Relaxed crystal structures

Mo2C (P-31m), relaxed in r2SCAN+rVV10:
{"group": "P-31m", "cell": {"a": 5.204, "c": 4.748}, "sites": [["Mo", "6k", 0.3334, 0, 0.2482], ["C", "1a", 0, 0, 0], ["C", "2d", "1/3", "2/3", 0.5]]}

Ta2Mo (I4/mmm), relaxed in r2SCAN+rVV10:
{"group": "I4/mmm", "cell": {"a": 3.222, "c": 9.806}, "sites": [["Ta", "4e", 0, 0, 0.3408], ["Mo", "2a", 0, 0, 0]]}

Ta2Mo (I4/mmm), relaxed in revTPSS:
{"group": "I4/mmm", "cell": {"a": 3.212, "c": 9.766}, "sites": [["Ta", "4e", 0, 0, 0.34], ["Mo", "2a", 0, 0, 0]]}

TiV6Mo5 (Cmmm), relaxed in r2SCAN+rVV10:
{"group": "Cmmm", "cell": {"a": 4.319, "b": 12.993, "c": 6.116}, "sites": [["Ti", "2a", 0, 0, 0], ["V", "4l", 0, 0.5, 0.2559], ["V", "8n", 0, 0.1691, 0.2525], ["Mo", "2d", 0, 0, 0.5], ["Mo", "4i", 0, 0.3358, 0], ["Mo", "4j", 0, 0.3331, 0.5]]}

Nb2Mo (I4/mmm), relaxed in r2SCAN+rVV10:
{"group": "I4/mmm", "cell": {"a": 3.221, "c": 9.821}, "sites": [["Nb", "4e", 0, 0, 0.3394], ["Mo", "2a", 0, 0, 0]]}

TiTa6Mo5 (Cmmm), relaxed in r2SCAN+rVV10:
{"group": "Cmmm", "cell": {"a": 4.535, "b": 13.666, "c": 6.429}, "sites": [["Ti", "2a", 0, 0, 0], ["Ta", "4l", 0, 0.5, 0.2551], ["Ta", "8n", 0, 0.1688, 0.2524], ["Mo", "2d", 0, 0, 0.5], ["Mo", "4i", 0, 0.3364, 0], ["Mo", "4j", 0, 0.3333, 0.5]]}

MoRuBe (Ima2), relaxed in r2SCAN+rVV10:
{"group": "Ima2", "cell": {"a": 4.586, "b": 5.612, "c": 5.624}, "sites": [["Mo", "4b", 0.25, 0.1534, 0], ["Ru", "4b", 0.25, 0.6657, 0.1766], ["Be", "4a", 0, 0, 0.3482]]}

MoRuBe (Pnma), relaxed in r2SCAN+rVV10:
{"group": "Pnma", "cell": {"a": 6.577, "b": 2.974, "c": 7.473}, "sites": [["Mo", "4c", 0.0243, 0.25, 0.6553], ["Ru", "4c", 0.1448, 0.25, 0.0803], ["Be", "4c", 0.7729, 0.25, 0.1366]]}

TiTa6Mo5 (P4/mmm), relaxed in r2SCAN+rVV10:
{"group": "P4/mmm", "cell": {"a": 3.218, "c": 19.216}, "sites": [["Ti", "1a", 0, 0, 0], ["Mo", "2h", 0.5, 0.5, 0.082], ["Ta", "2g", 0, 0, 0.1609], ["Ta", "2h", 0.5, 0.5, 0.2526], ["Mo", "2g", 0, 0, 0.3329], ["Ta", "2h", 0.5, 0.5, 0.4171], ["Mo", "1b", 0, 0, 0.5]]}

TiMo (Pm-3m), relaxed in r2SCAN+rVV10:
{"group": "Pm-3m", "cell": {"a": 3.145}, "sites": [["Ti", "1a", 0, 0, 0], ["Mo", "1b", 0.5, 0.5, 0.5]]}
